Relaxed structures: P212121 Ag2SiO3(001) on Pnma Rb2ZnCl4(001)

2 cells of Ag2SiO3(001) on 1 of Rb2ZnCl4(001), with [010] along [010]; the film is strained by +1.5% and +1.2% in the plane and −2.2% along its normal. The learned potential PET-MAD placed the film on the substrate, for up to three pairs of terminations. DFT then relaxed up to 6 Å on each side of the interface, with the rest of the substrate held and the rest of the film rigid, and the same atoms of each slab alone.

The strained slab of P212121 Ag2SiO3(001) alone (40 Ag, 60 O and 20 Si atoms), relaxed in r2SCAN+rVV10:
120
Lattice="7.1018 0 0 0 9.216 0 0 0 38.4" pbc="T T F"
Ag 6.258 1.386 6.708
O 6.714 8.604 7.077
O 6.182 3.542 7.174
Ag 5.259 5.484 7.276
Si 6.535 7.971 8.508
O 5.105 7.152 8.665
Ag 2.773 2.986 8.841
Si 6.271 3.273 8.765
O 0.615 6.88 8.873
O 0.447 2.246 9.018
Ag 3.353 8.209 9.043
O 4.902 2.682 9.353
O 6.631 4.612 9.658
O 2.116 0.426 9.848
O 2.193 4.951 9.835
O 6.587 9.08 9.764
Si 0.766 5.662 9.959
Si 0.645 0.989 10.072
Ag 4.299 5.752 10.398
Ag 4.392 1.151 10.71
O 0.535 6.254 11.479
O 0.484 1.623 11.566
Ag 2.305 3.098 11.672
Ag 2.321 7.638 11.691
Ag 5.894 7.507 12.049
Ag 5.917 3 12.149
O 4.138 4.363 12.239
O 4.13 8.893 12.273
Ag 0.723 0.232 13.223
Ag 0.723 4.84 13.223
Si 4.215 0.44 13.71
Si 4.215 5.048 13.71
O 3.034 1.587 13.829
O 3.034 6.195 13.829
O 5.657 1.093 13.967
O 5.657 5.701 13.967
O 1.236 3.354 14.666
O 1.236 7.962 14.666
O 3.873 3.893 14.842
O 3.873 8.501 14.842
Si 2.684 2.748 14.954
Si 2.684 7.356 14.954
Ag 6.171 2.548 15.443
Ag 6.171 7.156 15.443
O 2.758 2.054 16.425
O 2.758 6.662 16.425
Ag 1 0.615 16.483
Ag 1 5.223 16.483
Ag 4.563 0.803 17.048
Ag 4.563 5.411 17.048
O 6.329 3.961 17.108
O 6.329 8.569 17.108
Ag 2.61 3.476 18.089
Ag 2.61 8.084 18.089
Si 6.22 3.27 18.577
Si 6.22 7.878 18.577
O 0.299 2.123 18.695
O 0.299 6.731 18.695
O 4.779 2.616 18.836
O 4.779 7.224 18.836
O 2.098 0.357 19.531
O 2.098 4.965 19.531
O 6.565 4.424 19.709
O 6.565 9.032 19.709
Si 0.649 0.963 19.82
Si 0.649 5.571 19.82
Ag 4.265 1.161 20.307
Ag 4.265 5.769 20.307
O 0.573 1.655 21.292
Ag 2.331 3.094 21.338
O 0.573 6.263 21.292
Ag 2.331 7.702 21.338
Ag 5.87 2.907 21.92
Ag 5.87 7.515 21.92
O 4.103 4.358 21.972
O 4.103 8.966 21.972
Ag 0.723 0.232 22.954
Ag 0.723 4.84 22.954
Si 4.215 0.44 23.442
Si 4.215 5.048 23.442
O 3.034 1.587 23.56
O 3.034 6.195 23.56
O 5.657 1.093 23.698
O 5.657 5.701 23.698
O 1.236 3.354 24.397
O 1.236 7.962 24.397
O 3.873 3.893 24.573
O 3.873 8.501 24.573
Si 2.684 2.748 24.685
Si 2.684 7.356 24.685
Ag 6.171 2.548 25.174
Ag 6.171 7.156 25.174
O 2.763 2.04 26.143
O 2.763 6.648 26.143
Ag 1.005 0.67 26.309
Ag 1.005 5.278 26.309
Ag 4.635 0.713 26.702
Ag 4.635 5.321 26.702
O 6.492 3.883 26.898
O 6.492 8.491 26.898
Ag 2.48 3.438 27.855
Ag 2.48 8.046 27.855
O 4.771 2.573 28.401
Si 6.21 3.248 28.382
O 4.771 7.181 28.401
Si 6.21 7.856 28.382
O 0.283 2.154 28.771
O 0.283 6.762 28.771
Ag 3.532 1.181 29.299
Ag 3.532 5.789 29.299
O 1.796 0.069 29.547
O 6.276 4.469 29.476
O 1.796 4.677 29.547
O 6.276 9.077 29.476
Si 0.421 0.892 29.832
Si 0.421 5.5 29.832
O 0.323 1.291 31.383
O 0.323 5.899 31.383
Ag 0.458 3.46 31.677
Ag 0.458 8.068 31.677
